Relaxed surfaces of Ti5Cr2C7 (P-1)

Miller indices refer to the conventional cell with roughly a = 5.2 Å, b = 5.2 Å, c = 5.2 Å, alpha = 99.6°, beta = 99.6°, gamma = 99.6°. A slab's termination, or an adsorbate's site, needn't be the most stable one. Unless it was free, the lattice is the bulk crystal's, which may come from another functional.

A (12-1) slab (70 C, 20 Cr and 50 Ti atoms), relaxed in r2SCAN:
140
Lattice="10.9425 0 0 -4.124 11.6891 0 0 0 23.2496" pbc="T T F"
C 6.809 0.82 7.334
C 5.08 3.341 7.299
C 7.611 5.012 7.3
C -0.724 6.664 7.334
C -2.454 9.185 7.299
C 0.077 10.857 7.3
C 10.907 0.081 7.372
Ti 4.634 1.267 7.425
C 2.482 1.686 7.357
C 9.341 2.407 7.362
Ti 7.2 2.903 7.436
Ti 2.948 3.755 7.447
C 0.884 4.148 7.379
Ti -1.168 4.572 7.442
Ti 5.495 5.444 7.428
C 3.374 5.925 7.372
Ti 8.043 7.111 7.425
C 5.891 7.53 7.357
C 1.808 8.252 7.362
Ti -0.334 8.748 7.436
Ti 6.357 9.6 7.447
C 4.294 9.992 7.379
Ti 2.241 10.417 7.442
Ti -2.039 11.288 7.428
Cr 8.885 0.457 7.575
Cr 0.446 2.059 7.6
Cr 1.352 6.302 7.575
Cr 3.855 7.904 7.6
C 8.845 0.422 9.472
Ti 6.717 0.851 9.525
C 4.627 1.293 9.475
Cr 2.532 1.624 9.53
C 0.451 2.074 9.471
C 7.185 2.922 9.489
Cr 5.126 3.373 9.522
C 3.005 3.715 9.472
C -1.209 4.589 9.487
Ti 7.615 5.015 9.51
C 5.522 5.422 9.471
C 1.311 6.266 9.472
Ti -0.816 6.696 9.525
C 8.036 7.137 9.475
Cr 5.942 7.469 9.53
C 3.86 7.919 9.471
C -0.348 8.767 9.489
Cr -2.407 9.217 9.522
C 6.414 9.559 9.472
C 2.2 10.433 9.487
Ti 0.082 10.859 9.51
C -2.011 11.266 9.471
Ti 9.252 2.535 9.562
Ti 0.89 4.164 9.551
Ti 3.435 5.808 9.56
Ti 1.718 8.38 9.562
Ti 4.299 10.009 9.551
Ti -4.098 11.653 9.56
Ti 8.846 0.413 11.643
C 6.748 0.829 11.625
Ti 4.651 1.245 11.607
C 2.538 1.668 11.607
Ti 0.428 2.1 11.632
C 9.266 2.539 11.642
Cr 7.157 2.883 11.618
C 5.09 3.331 11.603
Ti 2.982 3.751 11.625
C 0.873 4.171 11.646
Cr -1.194 4.619 11.632
C 7.64 4.963 11.608
Ti 5.535 5.403 11.618
C 3.426 5.834 11.643
Ti 1.313 6.258 11.643
C -0.785 6.673 11.625
Ti 8.06 7.089 11.607
C 5.947 7.513 11.607
Ti 3.837 7.944 11.632
C 1.733 8.383 11.642
Cr -0.376 8.728 11.618
C -2.443 9.176 11.603
Ti 6.391 9.596 11.625
C 4.283 10.015 11.646
Cr 2.216 10.464 11.632
C 0.107 10.808 11.608
Ti -1.998 11.247 11.618
C -4.107 11.679 11.643
Cr 0.022 0.034 13.72
Ti 6.78 0.806 13.724
Ti 2.529 1.694 13.689
Ti 9.291 2.488 13.74
Ti 5.074 3.338 13.699
Cr 0.838 4.13 13.728
Ti 7.654 4.967 13.688
Cr 3.431 5.878 13.72
Ti -0.754 6.651 13.724
Ti 5.938 7.539 13.689
Ti 1.757 8.332 13.74
Ti -2.46 9.182 13.699
Cr 4.247 9.974 13.728
Ti 0.121 10.812 13.688
C 8.87 0.365 13.774
C 4.652 1.236 13.777
C 0.442 2.081 13.778
C 7.173 2.913 13.763
C 2.958 3.787 13.777
C -1.221 4.58 13.76
C 5.513 5.428 13.779
C 1.337 6.21 13.774
C 8.062 7.081 13.777
C 3.851 7.925 13.778
C -0.36 8.758 13.763
C 6.368 9.632 13.777
C 2.188 10.425 13.76
C -2.021 11.272 13.779
Cr 5.518 5.443 15.65
Cr -2.015 11.288 15.65
Cr 4.612 1.2 15.675
Cr 8.021 7.045 15.675
Ti 8.863 0.391 15.825
Ti 0.469 2.059 15.821
Ti 7.132 2.93 15.808
Ti 3.016 3.747 15.802
Ti -1.236 4.599 15.814
Ti 1.33 6.235 15.825
Ti 3.878 7.903 15.821
Ti -0.402 8.774 15.808
Ti 6.425 9.591 15.802
Ti 2.173 10.443 15.814
C 6.688 0.838 15.915
C 2.59 1.577 15.878
C 9.295 2.49 15.95
C 5.079 3.354 15.871
C 7.565 5.095 15.887
C 3.482 5.817 15.893
C -0.845 6.682 15.915
C 5.999 7.422 15.878
C 1.762 8.335 15.95
C -2.454 9.199 15.871
C 0.032 10.939 15.887
C -4.051 11.661 15.893
C 0.884 4.162 15.95
C 4.293 10.006 15.95

A (-112) slab (70 C, 20 Cr and 50 Ti atoms), relaxed in r2SCAN:
140
Lattice="6.7282 0 0 2.6508 18.8721 0 0 0 23.3444" pbc="T T F"
C 3.968 1.284 7.373
C 1.349 2.585 7.387
C 5.356 4.071 7.382
C 2.739 5.367 7.373
C 6.672 6.677 7.391
C 4.031 8.019 7.433
C 1.392 9.418 7.372
C 5.293 10.72 7.373
C 2.674 12.021 7.387
C 6.681 13.507 7.382
C 4.064 14.803 7.373
C 7.997 16.113 7.391
C 5.357 17.455 7.433
C 2.717 18.854 7.372
Ti 6.054 1.974 7.466
Ti 3.36 3.333 7.489
Ti 7.378 4.688 7.468
Ti 2.039 7.386 7.496
Ti 6.011 8.705 7.471
Ti 7.379 11.41 7.466
Ti 4.685 12.769 7.489
Ti 8.704 14.124 7.468
Ti 3.364 16.822 7.496
Ti 7.337 18.141 7.471
Cr 1.994 0.637 7.643
Cr 4.708 6.017 7.637
Cr 3.319 10.073 7.643
Cr 6.033 15.453 7.637
C 1.996 0.619 9.495
C 6.047 1.986 9.51
C 3.372 3.334 9.529
C 0.658 4.669 9.522
C 4.71 5.986 9.479
C 2.004 7.4 9.543
C 6.054 8.725 9.506
Cr 8.035 9.43 9.54
C 3.322 10.055 9.495
C 7.372 11.422 9.51
C 4.698 12.77 9.529
C 1.983 14.105 9.522
C 6.035 15.422 9.479
C 3.33 16.836 9.543
C 7.379 18.161 9.506
Cr 9.361 18.866 9.54
Ti 4.061 1.324 9.593
Ti 1.344 2.662 9.568
Cr 5.38 3.961 9.58
Ti 2.661 5.334 9.578
Ti 6.757 6.715 9.594
Ti 4.024 8.046 9.585
Ti 5.386 10.76 9.593
Ti 2.67 12.098 9.568
Cr 6.705 13.397 9.58
Ti 3.987 14.77 9.578
Ti 8.082 16.151 9.594
Ti 5.35 17.482 9.585
Cr 3.371 3.349 11.638
C 1.336 9.337 11.649
Cr 4.696 12.785 11.638
C 2.662 18.773 11.649
Ti 2.028 0.611 11.672
C 4.045 1.322 11.696
Ti 6.056 1.955 11.667
C 1.361 2.64 11.661
C 5.369 3.977 11.664
Ti 0.662 4.662 11.675
C 2.691 5.329 11.672
Ti 4.719 5.997 11.669
C 6.741 6.682 11.68
Cr 2.01 7.309 11.707
C 4.02 8.018 11.684
Ti 6.053 8.704 11.678
Ti 3.353 10.047 11.672
C 5.37 10.758 11.696
Ti 7.381 11.391 11.667
C 2.687 12.076 11.661
C 6.694 13.413 11.664
Ti 1.988 14.098 11.675
C 4.016 14.765 11.672
Ti 6.044 15.433 11.669
C 8.066 16.118 11.68
Cr 3.336 16.745 11.707
C 5.345 17.454 11.684
Ti 7.379 18.14 11.678
C 2.059 0.603 13.85
Cr 4.074 1.229 13.805
C 6.055 1.934 13.839
Ti 1.357 2.612 13.759
C 3.377 3.259 13.802
Ti 5.353 3.944 13.751
Ti 2.72 5.325 13.766
C 4.723 5.989 13.823
Cr 6.729 6.698 13.764
C 2.009 7.325 13.816
Ti 4.037 7.996 13.776
C 6.062 8.672 13.835
Ti 1.32 9.334 13.751
C 3.385 10.039 13.85
Cr 5.399 10.665 13.805
C 7.381 11.37 13.839
Ti 2.682 12.048 13.759
C 4.702 12.695 13.802
Ti 6.678 13.38 13.751
Ti 4.045 14.761 13.766
C 6.048 15.425 13.823
Cr 8.055 16.134 13.764
C 3.334 16.761 13.816
Ti 5.362 17.432 13.776
C 7.388 18.108 13.835
Ti 2.646 18.77 13.751
C 0.671 4.673 13.865
C 1.997 14.109 13.865
Cr 2.062 0.586 15.701
Cr 0.673 4.642 15.707
Cr 3.387 10.022 15.701
Cr 1.999 14.078 15.707
Ti 3.342 3.273 15.848
Ti 4.668 12.709 15.848
Ti 6.098 1.954 15.874
C 1.35 2.639 15.911
Ti 4.731 5.97 15.876
Ti 2.022 7.326 15.855
Ti 6.056 8.685 15.879
Ti 7.423 11.39 15.874
C 2.675 12.075 15.911
Ti 6.056 15.406 15.876
Ti 3.347 16.762 15.855
Ti 7.381 18.121 15.879
C 3.989 1.24 15.973
C 5.437 3.981 15.953
C 2.642 5.292 15.972
C 6.754 6.587 15.963
C 4.032 8.074 15.957
C 1.413 9.374 15.971
C 5.314 10.676 15.973
C 6.763 13.417 15.953
C 3.967 14.728 15.972
C 8.079 16.023 15.963
C 5.357 17.51 15.957
C 2.739 18.81 15.971

A (2-11) slab (70 C, 20 Cr and 50 Ti atoms), relaxed in r2SCAN:
140
Lattice="10.8437 0 0 4.1536 11.7643 0 0 0 23.3153" pbc="T T F"
C 9.999 4.196 7.329
C 6.654 10.079 7.329
C 4.161 0.895 7.367
C 8.352 1.609 7.387
C 1.724 2.542 7.357
C 5.757 3.405 7.397
Ti 12.115 4.614 7.443
C 3.411 5.024 7.405
C 7.435 5.863 7.38
C 11.66 6.777 7.367
C 5.007 7.491 7.387
C 9.223 8.425 7.357
C 13.256 9.287 7.397
Ti 8.77 10.496 7.443
C 10.91 10.907 7.405
C 14.934 11.745 7.38
Ti 2.101 0.431 7.469
Ti 6.258 1.253 7.465
Ti 10.413 2.08 7.458
Ti 7.893 3.781 7.46
Ti 9.599 6.313 7.469
Ti 2.913 7.135 7.465
Ti 7.068 7.962 7.458
Ti 4.548 9.663 7.46
Cr 3.782 2.966 7.645
Cr 11.281 8.848 7.645
Cr 5.391 5.474 7.654
Cr 12.89 11.356 7.654
C 2.095 0.402 9.535
C 6.259 1.271 9.506
C 10.417 2.1 9.496
C 3.749 2.943 9.52
C 7.944 3.767 9.5
Cr 10.008 4.176 9.526
C 12.077 4.617 9.498
C 5.405 5.487 9.48
C 9.593 6.285 9.535
C 2.914 7.153 9.506
C 7.072 7.982 9.496
C 11.248 8.825 9.52
C 4.599 9.65 9.5
Cr 6.663 10.058 9.526
C 8.732 10.5 9.498
C 12.904 11.37 9.48
Ti 0.042 0.006 9.565
Ti 4.154 0.823 9.567
Cr 8.351 1.706 9.577
Ti 1.639 2.51 9.56
Ti 5.866 3.343 9.572
Ti 3.295 5.049 9.583
Ti 7.541 5.888 9.565
Ti 11.653 6.705 9.567
Cr 5.006 7.588 9.577
Ti 9.137 8.392 9.56
Ti 13.365 9.225 9.572
Ti 10.793 10.931 9.583
Ti 10.418 2.14 11.64
Cr 3.741 2.935 11.6
Ti 7.919 3.794 11.643
C 9.984 4.249 11.61
Ti 7.073 8.022 11.64
Cr 11.239 8.817 11.6
Ti 4.574 9.676 11.643
C 6.639 10.131 11.61
C 10.847 0.032 11.658
Cr 2.082 0.466 11.715
C 4.14 0.858 11.664
Ti 6.249 1.262 11.676
C 8.333 1.701 11.658
C 1.683 2.543 11.652
C 5.82 3.37 11.657
Ti 12.083 4.642 11.658
C 3.338 5.035 11.705
Ti 5.402 5.49 11.672
C 7.502 5.914 11.658
Cr 9.581 6.349 11.715
C 11.639 6.74 11.664
Ti 2.904 7.144 11.676
C 4.988 7.583 11.658
C 9.181 8.426 11.652
C 13.319 9.252 11.657
Ti 8.738 10.524 11.658
C 10.837 10.917 11.705
Ti 12.901 11.372 11.672
Ti 10.8 0.059 13.743
Cr 8.316 1.696 13.739
Ti 1.669 2.578 13.749
Ti 10.027 4.235 13.732
Ti 7.455 5.941 13.743
Cr 4.971 7.578 13.739
Ti 9.167 8.461 13.749
Ti 6.682 10.117 13.732
C 2.074 0.459 13.795
Ti 4.184 0.892 13.756
C 6.25 1.302 13.819
C 10.407 2.131 13.809
C 3.728 2.999 13.781
Ti 5.781 3.396 13.75
C 7.917 3.796 13.835
C 12.089 4.666 13.817
Cr 3.314 5.108 13.79
C 5.378 5.516 13.816
C 9.572 6.341 13.795
Ti 11.683 6.774 13.756
C 2.905 7.184 13.819
C 7.062 8.013 13.809
C 11.227 8.881 13.781
Ti 13.28 9.278 13.75
C 4.572 9.679 13.835
C 8.744 10.549 13.817
Cr 10.813 10.99 13.79
C 12.877 11.399 13.816
Cr 2.041 0.436 15.67
Cr 7.93 3.81 15.662
Cr 9.54 6.318 15.67
Cr 4.585 9.692 15.662
Ti 3.723 2.97 15.846
Ti 11.221 8.852 15.846
Ti 6.254 1.322 15.858
C 8.315 1.793 15.928
Ti 10.409 2.148 15.85
C 1.662 2.507 15.948
C 5.887 3.421 15.935
C 9.911 4.259 15.91
Ti 12.05 4.67 15.872
Ti 5.429 5.503 15.855
C 7.564 5.879 15.918
Ti 2.908 7.204 15.858
C 4.97 7.675 15.928
Ti 7.064 8.031 15.85
C 9.161 8.389 15.948
C 13.385 9.303 15.935
C 6.566 10.142 15.91
Ti 8.705 10.552 15.872
Ti 12.928 11.385 15.855
C 4.219 11.761 15.918
C 4.099 0.859 15.959
C 3.323 5.087 15.986
C 11.598 6.741 15.959
C 10.821 10.97 15.986
